Relaxed structures from a DFT study of Na on In's site in In3AlAs4 (P-43m)

They can include metastable forms and reference structures, such as a clean host or a free molecule. Learned potentials proposed many of the starting structures, and made any amorphous part.

A periodic cell (Al12As48In35Na, atomic moments summing to 1 μB), relaxed in r2SCAN+rVV10:
96
Lattice="5.9727 11.9455 5.9727 5.9727 5.9727 -11.9455 -5.9727 11.9455 -5.9727" pbc="T T T"
As 1.303 19.379 -16.467
In 2.919 17.991 -14.969
In 0.007 14.928 -14.917
As 1.439 16.493 -13.372
As 4.504 19.355 -13.361
As 4.529 25.287 -13.375
In 2.905 20.962 -12.002
Al 0.01 11.928 -11.928
In -2.976 14.91 -11.932
In 2.988 14.945 -11.935
Al 0.031 17.84 -11.856
Al 5.942 17.929 -11.942
Al 5.966 23.88 -11.936
As 4.377 10.736 -10.729
As 1.429 13.376 -10.502
As 7.415 13.377 -10.496
As -1.437 16.437 -10.452
As 4.533 16.499 -10.495
As 7.384 19.349 -10.518
As 1.437 19.351 -10.505
As 4.514 22.457 -10.534
Na 5.545 8.943 -8.978
In 5.971 14.933 -8.954
In 8.953 17.925 -8.963
In 5.941 20.906 -8.977
In 2.994 23.893 -8.957
In 0.015 8.952 -8.946
In -2.978 11.936 -8.944
In 8.88 11.877 -8.88
In 2.99 12.002 -8.884
In -0.006 14.903 -8.892
In 2.985 17.933 -8.932
In 0.001 20.89 -8.944
As 1.441 10.511 -7.382
As 7.246 10.458 -7.449
As -1.443 13.356 -7.358
As 1.431 16.49 -7.379
As 7.413 16.486 -7.397
As 4.561 19.346 -7.378
As 1.439 22.46 -7.398
As 7.387 22.466 -7.43
As 4.561 25.308 -7.387
As 4.579 13.39 -7.346
As 4.412 7.202 -7.189
Al 0.011 5.974 -5.957
In -2.977 8.961 -5.972
Al -5.913 11.922 -5.974
Al 6.043 11.93 -5.954
In 8.97 14.913 -5.971
Al 5.988 17.906 -5.961
In 2.988 20.897 -5.96
In 8.948 20.869 -6.032
In 2.999 8.989 -5.91
Al 0.002 11.937 -5.949
In -3.036 14.881 -5.902
In 2.991 14.939 -5.945
Al -0.024 17.888 -5.943
As 10.535 16.476 -4.556
As 1.419 19.334 -4.551
As 1.418 7.407 -4.511
As -1.458 10.545 -4.535
As 4.561 10.546 -4.508
As 1.421 13.384 -4.528
As 7.404 13.4 -4.513
As -1.474 16.486 -4.517
As 4.549 16.505 -4.517
As 7.418 19.343 -4.534
As 4.554 22.453 -4.53
In 0.007 2.989 -2.979
In -2.984 5.988 -2.992
In 2.996 5.977 -2.959
In -0.011 9.014 -2.991
In 2.98 11.96 -2.964
In -0.032 14.93 -2.969
In 5.958 14.925 -2.963
In 2.981 17.93 -2.969
In 8.963 17.87 -2.995
In -0.022 20.867 -2.989
As 1.428 22.423 -1.462
As 1.446 4.533 -1.419
As -1.431 7.437 -1.448
As 4.549 7.401 -1.401
As 1.421 10.534 -1.409
As 4.545 13.369 -1.395
As 1.426 16.489 -1.427
As 7.395 16.471 -1.406
As 4.561 19.344 -1.415
Al 0.052 6.044 -0.058
In 2.982 8.963 0.014
Al 5.984 11.929 0.014
In 2.978 14.935 0.011
As 4.542 10.516 1.437
As 7.404 13.364 1.44
As 4.545 16.493 1.436
As 1.425 19.353 1.421
As 4.571 13.345 4.538

A periodic cell (Al6As24In17Na, charge +2), relaxed in HSE06:
48
Lattice="-5.9727 -5.9727 5.9727 -5.9727 5.9727 5.9727 -5.9727 0 -11.9455" pbc="T T T"
As -7.352 -1.408 -10.429
In -9.061 -0.123 -8.794
As -7.312 1.536 -7.466
As -10.58 -1.476 -7.259
As -10.438 4.488 -7.309
Al -5.853 0.15 -5.938
In -8.881 -2.849 -5.831
Al -11.853 0.045 -5.785
In -8.914 2.924 -5.834
As -7.309 -1.27 -4.474
Na -13.468 -4.411 -4.402
As -10.538 -4.415 -4.405
As -13.284 -1.512 -4.394
As -10.341 1.28 -4.265
In -2.972 0.155 -3.07
In -5.864 -2.899 -2.988
In -14.878 -0.02 -2.871
In -11.822 3.014 -2.94
As -11.754 -2.848 -2.827
In -8.915 -0.36 -2.539
As -7.328 -4.39 -1.391
As -4.458 -1.308 -1.44
As -7.323 1.444 -1.406
As -13.368 1.524 -1.37
As -10.474 4.595 -1.357
In -8.928 -2.512 -0.385
Al -17.846 -0.04 -0.027
In -8.832 3.061 -0.021
Al -5.879 0.083 0.061
Al -12.203 0.381 0.412
As -10.354 -4.243 1.244
As -7.32 -1.386 1.424
As -13.414 -1.381 1.543
As -10.347 1.499 1.473
As -4.458 1.498 1.506
As -7.345 4.607 1.483
In -11.891 -3.003 2.965
In -5.948 -3.001 2.97
In -8.824 0.01 3.033
In -5.966 3 3.051
In -14.906 0.11 3.152
As -10.578 -1.285 4.491
As -7.387 -4.487 4.577
As -7.333 1.428 4.672
In -9.07 -2.822 5.861
Al -11.923 0.116 6.043
In -8.91 3.072 5.973
As -10.385 1.454 7.455

A periodic cell (Al6As24In17Na, charge +1, net moment 3 μB), relaxed in HSE06:
48
Lattice="-5.9727 -5.9727 5.9727 -5.9727 5.9727 5.9727 -5.9727 0 -11.9455" pbc="T T T"
As -10.486 -1.438 -7.42
As -7.483 1.269 -7.291
In -8.988 -3.021 -5.961
In -8.961 2.989 -5.961
Al -5.93 -0.065 -5.923
As -10.552 -4.574 -4.557
As -7.417 -1.473 -4.536
As -10.513 1.43 -4.533
As -4.546 1.42 -4.518
In -8.925 0.018 -3.013
In -2.978 -0.017 -2.99
In -11.945 2.99 -2.98
In -5.973 -2.978 -2.943
Na -12.003 -2.818 -2.891
As -4.527 -1.427 -1.42
As -13.38 1.434 -1.436
As -7.389 1.435 -1.432
As -10.501 4.518 -1.423
As -10.366 -1.259 -1.229
In -8.926 -3.049 0.038
Al -5.966 -0.004 -0.009
In -8.949 2.967 0
Al -11.987 0.061 0.068
As -13.391 -1.428 1.444
As -7.395 -1.425 1.432
As -4.536 1.423 1.419
As -7.406 4.54 1.416
As -10.508 1.459 1.465
In -2.971 -0.042 2.917
In -5.959 3 2.946
In -11.943 -2.976 2.986
In -5.962 -2.984 2.973
In -14.972 0.004 2.988
In -8.953 -0.003 2.981
As -7.382 -4.555 4.511
As -10.512 -1.424 4.529
As -13.377 1.406 4.533
As -7.394 1.451 4.502
As -4.527 4.524 4.528
In -8.969 -3.038 5.915
Al -5.921 0.05 5.9
Al -5.973 5.954 5.948
Al -11.947 -0.01 5.971
In -8.955 2.964 5.958
As -7.504 -1.296 7.214
As -10.514 1.428 7.39
As -7.385 4.509 7.37
In -8.966 0.011 8.967

A periodic cell (Al6As24In17Na, net moment 2 μB), relaxed in HSE06:
48
Lattice="-5.9727 -5.9727 5.9727 -5.9727 5.9727 5.9727 -5.9727 0 -11.9455" pbc="T T T"
In -8.856 0.023 -8.899
As -10.462 -1.453 -7.423
As -7.285 1.473 -7.426
As -10.487 4.474 -7.392
In -9.005 -3.091 -5.953
Al -6.036 -0.025 -5.973
In -8.91 2.88 -5.996
As -13.362 4.54 -4.553
As -10.632 -4.494 -4.519
As -7.426 -1.505 -4.549
As -10.525 1.421 -4.526
As -4.577 1.381 -4.517
Na -11.941 -2.625 -2.977
In -8.922 -0.002 -3.029
In -2.986 -0.029 -2.987
In -11.943 2.998 -2.986
In -5.997 -2.981 -2.935
In -14.962 -0.003 -2.95
As -4.531 -1.447 -1.41
As -13.361 1.42 -1.447
As -7.393 1.423 -1.427
As -10.525 4.543 -1.42
As -10.318 -1.23 -1.159
Al -17.857 -0.021 0.002
Al -5.961 -0.014 0.008
In -8.974 2.972 -0.018
In -8.933 -3.091 0.062
Al -12.007 0.044 0.095
As -13.427 -1.451 1.448
As -7.4 -1.443 1.438
As -7.411 4.522 1.414
As -4.513 1.378 1.453
As -10.517 1.456 1.474
In -15.033 0.027 2.926
In -5.939 2.993 2.938
In -11.954 -2.98 2.973
In -5.958 -2.983 2.996
In -8.956 -0.01 2.986
As -7.367 -4.591 4.515
As -10.516 -1.44 4.535
As -13.4 1.378 4.52
As -7.394 1.453 4.501
In -8.984 -3.09 5.908
Al -5.904 0.04 5.881
Al -11.957 -0.015 5.968
In -8.939 2.971 5.987
As -7.588 -1.241 7.136
As -10.52 1.421 7.397

A periodic cell (Al6As24In17Na, charge -1, net moment 1 μB), relaxed in HSE06:
48
Lattice="-5.9727 -5.9727 5.9727 -5.9727 5.9727 5.9727 -5.9727 0 -11.9455" pbc="T T T"
In -8.909 0 -8.908
As -7.345 1.399 -7.391
In -9.046 -3.082 -5.968
Al -6.058 -0.051 -5.961
In -8.936 2.901 -6.024
As -13.324 -1.396 -4.568
As -10.556 1.442 -4.563
As -10.601 -4.565 -4.54
As -7.448 -1.521 -4.536
As -4.575 1.378 -4.53
In -8.936 0.042 -3.068
In -2.978 -0.01 -2.98
In -11.956 2.992 -2.986
In -6.006 -2.981 -2.927
Na -11.811 -2.837 -2.849
As -13.405 1.435 -1.464
As -4.54 -1.433 -1.418
As -7.396 1.443 -1.443
As -10.528 4.545 -1.429
As -10.299 -1.163 -1.162
In -8.946 -3.072 0.043
Al -17.851 -0.038 -0.03
Al -5.962 0.011 0.002
In -8.975 2.989 -0.02
Al -12.028 0.081 0.074
As -13.394 -1.475 1.42
As -7.412 -1.428 1.432
As -4.491 1.412 1.416
As -7.409 4.536 1.411
As -10.529 1.474 1.468
In -15.003 -0.018 2.893
In -5.933 2.987 2.925
In -11.921 -2.97 2.978
In -5.977 -2.985 3.001
In -8.969 0.008 2.988
As -7.395 -4.563 4.543
As -10.503 -1.437 4.547
As -4.554 -1.432 4.542
As -13.42 1.375 4.509
As -7.401 1.48 4.477
Al -6.033 0.016 5.932
In -8.891 -2.954 6.001
Al -11.955 0.001 5.959
In -8.95 2.975 5.979
As -10.54 1.443 7.395
As -7.399 4.543 7.387
In -8.941 -0.027 8.88
As -10.472 -1.472 10.462

A periodic cell (Al6As24In17Na, charge -2), relaxed in HSE06:
48
Lattice="-5.9727 -5.9727 5.9727 -5.9727 5.9727 5.9727 -5.9727 0 -11.9455" pbc="T T T"
In -8.905 -0.014 -8.899
As -10.518 -1.435 -7.392
As -7.345 1.371 -7.377
In -8.905 2.909 -6.005
In -9.012 -3.063 -5.942
Al -6.053 -0.055 -5.925
As -10.577 -4.594 -4.565
As -7.461 -1.48 -4.483
As -10.515 1.437 -4.544
As -4.553 1.404 -4.545
Na -11.946 -2.946 -2.977
In -2.986 0.002 -2.988
In -11.944 2.981 -2.984
In -6.016 -2.978 -2.915
In -9.004 -0.007 -2.925
As -16.424 -1.475 -1.488
As -10.544 -1.366 -1.362
As -4.542 -1.421 -1.407
As -13.372 1.435 -1.426
As -7.379 1.443 -1.427
As -10.53 4.542 -1.409
In -9.008 -2.933 -0.004
Al -17.836 -0.052 -0.045
Al -11.908 0.039 0.037
Al -5.955 0.021 0.022
In -8.968 2.978 -0.008
As -13.371 -1.436 1.42
As -7.392 -1.424 1.443
As -4.472 1.418 1.419
As -7.401 4.551 1.408
As -10.531 1.489 1.491
In -14.984 -0.01 2.923
In -5.923 2.998 2.916
In -11.939 -2.978 2.967
In -5.971 -2.981 3.005
In -8.956 0.018 2.986
As -7.388 -4.57 4.542
As -10.52 -1.421 4.532
As -7.381 1.49 4.481
As -13.441 1.416 4.555
Al -6.006 0.04 5.939
In -8.904 -2.935 5.973
Al -11.961 0.02 5.953
In -8.946 2.979 5.977
As -7.364 -1.374 7.334
As -10.531 1.441 7.399
As -7.384 4.54 7.382
In -8.905 -0.011 8.894

A periodic cell (Al6As24In17Na, charge -1, net moment 1 μB), relaxed in HSE06:
48
Lattice="-5.9727 -5.9727 5.9727 -5.9727 5.9727 5.9727 -5.9727 0 -11.9455" pbc="T T T"
In -8.865 -0.015 -8.86
As -10.482 -1.471 -7.391
As -7.28 1.417 -7.414
As -10.46 4.457 -7.395
Al -11.85 0.081 -6.048
In -8.856 2.878 -5.981
In -8.977 -3.08 -5.917
Al -6.026 -0.041 -5.938
As -10.584 -4.554 -4.529
As -7.441 -1.471 -4.491
As -10.471 1.425 -4.506
As -4.542 1.403 -4.533
As -13.353 4.535 -4.54
Na -12.13 -2.783 -3.167
In -2.983 -0.014 -2.985
In -11.923 2.984 -2.984
In -6.003 -2.984 -2.93
In -14.954 0.044 -2.908
In -8.977 -0.046 -2.893
As -10.578 -1.426 -1.407
As -4.53 -1.438 -1.406
As -13.327 1.432 -1.407
As -7.369 1.432 -1.415
As -10.51 4.535 -1.406
In -9.023 -2.961 -0.024
Al -17.826 -0.047 0.004
Al -11.876 0.003 0.044
Al -5.955 -0.005 0.025
In -8.956 2.966 -0.003
As -13.371 -1.429 1.436
As -7.415 -1.439 1.43
As -7.396 4.538 1.419
As -4.487 1.374 1.469
As -10.511 1.473 1.493
In -14.984 0.005 2.944
In -5.925 2.999 2.929
In -11.946 -2.99 2.97
In -5.987 -2.965 2.996
In -8.946 0.006 2.989
As -7.356 -4.594 4.533
As -10.512 -1.429 4.539
As -7.379 1.473 4.503
As -13.417 1.415 4.557
In -8.974 -3.074 5.919
Al -11.956 0.012 5.971
In -8.935 2.984 5.991
As -7.636 -1.143 7.105
As -10.521 1.444 7.415

A periodic cell (Al6As24In17Na, charge +2), relaxed in DD-RSH-CAM:
48
Lattice="-5.9727 -5.9727 5.9727 -5.9727 5.9727 5.9727 -5.9727 0 -11.9455" pbc="T T T"
As -7.35 -1.401 -10.43
In -9.06 -0.122 -8.789
As -7.304 1.539 -7.469
As -10.586 -1.478 -7.255
As -10.441 4.489 -7.304
Al -5.856 0.153 -5.939
In -8.878 -2.849 -5.829
Al -11.854 0.043 -5.781
In -8.912 2.92 -5.836
As -7.311 -1.259 -4.473
Na -13.465 -4.407 -4.399
As -10.541 -4.412 -4.403
As -13.275 -1.516 -4.391
As -10.342 1.277 -4.267
In -2.973 0.158 -3.071
In -5.864 -2.9 -2.993
In -14.876 -0.025 -2.871
In -11.822 3.014 -2.942
As -11.744 -2.842 -2.821
In -8.933 -0.363 -2.538
As -7.33 -4.386 -1.385
As -4.463 -1.303 -1.439
As -7.325 1.435 -1.409
As -13.363 1.52 -1.37
As -10.479 4.598 -1.354
In -8.946 -2.51 -0.387
Al -17.843 -0.036 -0.023
In -8.831 3.061 -0.025
Al -5.88 0.085 0.063
Al -12.191 0.369 0.4
As -10.356 -4.244 1.239
As -7.321 -1.39 1.416
As -13.411 -1.38 1.538
As -10.344 1.493 1.466
As -4.454 1.496 1.504
As -7.342 4.609 1.482
In -11.892 -3.005 2.964
In -5.949 -3.005 2.968
In -8.822 0.006 3.033
In -5.966 2.998 3.052
In -14.906 0.111 3.152
As -10.585 -1.28 4.492
As -7.386 -4.489 4.583
As -7.33 1.423 4.678
In -9.068 -2.816 5.862
Al -11.925 0.119 6.044
In -8.909 3.075 5.973
As -10.383 1.45 7.452

A periodic cell (Al6As24In17Na, charge +1, net moment 3 μB), relaxed in DD-RSH-CAM:
48
Lattice="-5.9727 -5.9727 5.9727 -5.9727 5.9727 5.9727 -5.9727 0 -11.9455" pbc="T T T"
As -10.488 -1.432 -7.419
As -10.501 4.529 -7.411
As -7.468 1.277 -7.298
In -8.989 -3.018 -5.959
In -8.957 2.985 -5.965
Al -5.931 -0.061 -5.926
As -10.559 -4.574 -4.557
As -7.414 -1.468 -4.539
As -10.515 1.428 -4.535
As -4.551 1.419 -4.52
In -14.935 0.006 -2.981
In -8.93 0.013 -3.012
In -2.978 -0.016 -2.99
In -11.946 2.989 -2.979
In -5.973 -2.976 -2.943
Na -12 -2.82 -2.894
As -4.529 -1.424 -1.415
As -13.38 1.431 -1.431
As -7.387 1.431 -1.432
As -10.505 4.52 -1.419
As -10.38 -1.266 -1.234
In -8.931 -3.049 0.034
Al -5.967 -0.003 -0.008
In -8.949 2.965 -0.001
Al -11.987 0.059 0.065
As -13.391 -1.423 1.441
As -7.394 -1.423 1.427
As -4.54 1.42 1.418
As -7.404 4.543 1.413
As -10.513 1.456 1.462
In -2.966 -0.037 2.919
In -5.959 3.002 2.948
In -11.944 -2.974 2.986
In -5.961 -2.983 2.972
In -14.974 0.005 2.991
In -8.953 -0.003 2.981
As -7.379 -4.556 4.513
As -10.513 -1.422 4.534
As -13.373 1.403 4.536
As -7.389 1.447 4.504
In -8.966 -3.038 5.92
Al -5.92 0.048 5.904
Al -5.977 5.954 5.949
Al -11.946 -0.01 5.971
In -8.954 2.961 5.958
As -7.491 -1.302 7.22
As -10.516 1.424 7.389
As -7.383 4.511 7.368

A periodic cell (Al6As24In17Na, net moment 2 μB), relaxed in DD-RSH-CAM:
48
Lattice="-5.9727 -5.9727 5.9727 -5.9727 5.9727 5.9727 -5.9727 0 -11.9455" pbc="T T T"
In -8.852 0.026 -8.899
As -10.463 -1.448 -7.42
As -7.272 1.478 -7.43
As -10.489 4.478 -7.387
In -9.007 -3.09 -5.952
Al -6.035 -0.023 -5.975
In -8.908 2.88 -5.998
As -7.424 -1.501 -4.554
As -13.36 4.543 -4.556
As -10.644 -4.489 -4.515
As -10.527 1.418 -4.529
As -4.581 1.378 -4.519
Na -11.941 -2.62 -2.977
In -14.957 -0.008 -2.952
In -8.926 -0.007 -3.027
In -2.986 -0.029 -2.987
In -11.943 2.999 -2.986
In -5.997 -2.98 -2.935
As -4.533 -1.444 -1.405
As -13.359 1.417 -1.444
As -7.39 1.419 -1.426
As -10.527 4.546 -1.416
As -10.33 -1.235 -1.162
Al -17.858 -0.019 0.003
Al -5.962 -0.014 0.008
In -8.974 2.97 -0.018
In -8.938 -3.092 0.056
Al -12.007 0.042 0.092
As -13.427 -1.447 1.445
As -7.401 -1.442 1.432
As -7.409 4.525 1.41
As -4.517 1.374 1.452
As -10.521 1.453 1.471
In -15.036 0.03 2.926
In -5.939 2.995 2.938
In -11.954 -2.978 2.974
In -5.959 -2.981 2.995
In -8.956 -0.009 2.986
As -7.363 -4.594 4.517
As -10.516 -1.439 4.54
As -13.397 1.374 4.521
As -7.388 1.45 4.503
In -8.979 -3.091 5.913
Al -5.904 0.037 5.884
Al -11.956 -0.015 5.968
In -8.939 2.969 5.988
As -7.576 -1.247 7.14
As -10.523 1.418 7.397

A periodic cell (Al6As24In17Na, charge -1, net moment 1 μB), relaxed in DD-RSH-CAM:
48
Lattice="-5.9727 -5.9727 5.9727 -5.9727 5.9727 5.9727 -5.9727 0 -11.9455" pbc="T T T"
In -8.902 0.002 -8.901
As -7.317 1.404 -7.397
As -10.47 4.496 -7.446
In -9.053 -3.084 -5.958
Al -6.059 -0.05 -5.956
In -8.92 2.898 -6.023
As -13.318 -1.374 -4.576
As -10.554 1.443 -4.566
As -10.629 -4.559 -4.533
As -7.448 -1.518 -4.541
As -4.581 1.373 -4.537
In -8.946 0.033 -3.061
In -2.977 -0.008 -2.98
In -11.953 2.998 -2.986
In -6.009 -2.986 -2.928
Na -11.829 -2.838 -2.865
As -13.398 1.439 -1.453
As -4.542 -1.43 -1.414
As -7.393 1.434 -1.44
As -10.531 4.558 -1.422
As -10.348 -1.183 -1.189
In -8.963 -3.068 0.027
Al -17.844 -0.039 -0.029
Al -5.962 0.01 -0.001
In -8.975 2.987 -0.021
Al -12.027 0.08 0.072
As -13.387 -1.469 1.419
As -7.414 -1.425 1.416
As -4.492 1.398 1.414
As -7.404 4.541 1.406
As -10.533 1.467 1.463
In -15.008 -0.011 2.89
In -5.929 2.986 2.922
In -11.92 -2.971 2.982
In -5.982 -2.982 2.995
In -8.967 0.004 2.987
As -4.557 -1.431 4.548
As -13.419 1.366 4.514
As -7.394 1.476 4.481
As -7.382 -4.571 4.55
As -10.503 -1.433 4.561
Al -6.014 0.028 5.928
In -8.884 -2.965 6.006
Al -11.954 0.004 5.962
In -8.947 2.976 5.981
As -10.54 1.437 7.395
As -7.392 4.555 7.382
In -8.938 -0.023 8.9

A periodic cell (Al6As24In17Na, charge -2), relaxed in DD-RSH-CAM:
48
Lattice="-5.9727 -5.9727 5.9727 -5.9727 5.9727 5.9727 -5.9727 0 -11.9455" pbc="T T T"
In -8.905 -0.014 -8.899
As -10.518 -1.435 -7.392
As -7.345 1.371 -7.377
In -8.905 2.909 -6.005
In -9.012 -3.063 -5.942
Al -6.053 -0.055 -5.925
As -10.577 -4.594 -4.565
As -7.461 -1.48 -4.483
As -10.515 1.437 -4.544
As -4.553 1.404 -4.545
Na -11.946 -2.946 -2.977
In -2.986 0.002 -2.988
In -11.944 2.981 -2.984
In -6.016 -2.978 -2.915
In -9.004 -0.007 -2.925
As -16.424 -1.475 -1.488
As -10.544 -1.366 -1.362
As -4.542 -1.421 -1.407
As -13.372 1.435 -1.426
As -7.379 1.443 -1.427
As -10.53 4.542 -1.409
In -9.008 -2.933 -0.004
Al -17.836 -0.052 -0.045
Al -11.908 0.039 0.037
Al -5.955 0.021 0.022
In -8.968 2.978 -0.008
As -13.371 -1.436 1.42
As -7.392 -1.424 1.443
As -4.472 1.418 1.419
As -7.401 4.551 1.408
As -10.531 1.489 1.491
In -14.984 -0.01 2.923
In -5.923 2.998 2.916
In -11.939 -2.978 2.967
In -5.971 -2.981 3.005
In -8.956 0.018 2.986
As -7.388 -4.57 4.542
As -10.52 -1.421 4.532
As -7.381 1.49 4.481
As -13.441 1.416 4.555
Al -6.006 0.04 5.939
In -8.904 -2.935 5.973
Al -11.961 0.02 5.953
In -8.946 2.979 5.977
As -7.364 -1.374 7.334
As -10.531 1.441 7.399
As -7.384 4.54 7.382
In -8.905 -0.011 8.894

A periodic cell (Al6As24In17Na, charge -1, net moment 1 μB), relaxed in DD-RSH-CAM:
48
Lattice="-5.9727 -5.9727 5.9727 -5.9727 5.9727 5.9727 -5.9727 0 -11.9455" pbc="T T T"
In -8.859 -0.018 -8.859
As -10.485 -1.466 -7.386
As -7.27 1.421 -7.419
As -10.459 4.459 -7.396
Al -11.857 0.077 -6.04
In -8.852 2.878 -5.983
In -8.977 -3.082 -5.917
Al -6.024 -0.039 -5.941
As -10.588 -4.551 -4.523
As -7.438 -1.469 -4.496
As -10.47 1.422 -4.512
As -4.544 1.4 -4.533
As -13.346 4.537 -4.545
Na -12.13 -2.775 -3.17
In -2.983 -0.014 -2.981
In -11.922 2.981 -2.987
In -5.976 2.981 -3.003
In -6.005 -2.984 -2.929
In -8.979 -0.051 -2.893
In -14.956 0.046 -2.917
As -10.582 -1.431 -1.405
As -4.532 -1.439 -1.402
As -13.326 1.429 -1.407
As -7.368 1.425 -1.415
As -10.512 4.534 -1.404
In -9.023 -2.963 -0.023
Al -17.821 -0.045 0.004
Al -11.875 0.002 0.043
Al -5.951 -0.004 0.028
In -8.957 2.964 -0.003
As -13.369 -1.427 1.435
As -7.413 -1.435 1.428
As -7.399 4.541 1.418
As -4.482 1.371 1.469
As -10.515 1.472 1.493
In -14.986 0.005 2.946
In -5.923 3 2.925
In -5.99 -2.962 2.998
In -8.945 0.009 2.992
As -7.355 -4.592 4.539
As -10.522 -1.426 4.533
As -7.37 1.477 4.501
As -13.418 1.412 4.558
In -8.978 -3.066 5.917
Al -11.958 0.011 5.971
In -8.933 2.98 5.993
As -7.632 -1.152 7.115
As -10.531 1.448 7.413
